Relaxed structures from a DFT study of the gas-phase oxidative addition CuCl + CH3CH2I → Cu(C2H5)ClI

They can include metastable forms and fragments. Learned potentials proposed many of the starting structures.

A free molecule (2 C, 1 Cl, 1 Cu, 5 H and 1 I atoms, triplet), relaxed in ωB97X-D3(BJ):
10
pbc="F F F"
Cu 0.902 0.483 -1.24
C -0.606 -0.653 -0.161
H -1.485 -0.366 -0.751
H -0.178 -1.635 -0.405
C -0.491 -0.16 1.246
H 0.52 -0.31 1.653
H -0.762 0.904 1.336
H -1.192 -0.726 1.892
Cl 2.928 0.283 -0.717
I 0.364 2.18 -2.855

The reactants' complex (2 C, 1 Cl, 1 Cu, 5 H and 1 I atoms, singlet), relaxed in ωB97X-D3(BJ):
10
pbc="F F F"
Cu -0.883 -2.25 -0.351
Cl -2.279 -2.557 -1.887
C -0.252 1.05 0.02
H -0.918 1.183 0.886
H -0.782 0.449 -0.736
H -0.047 2.042 -0.414
C 1.062 0.408 0.42
H 1.604 0.975 1.188
H 1.726 0.222 -0.432
I 0.77 -1.521 1.306
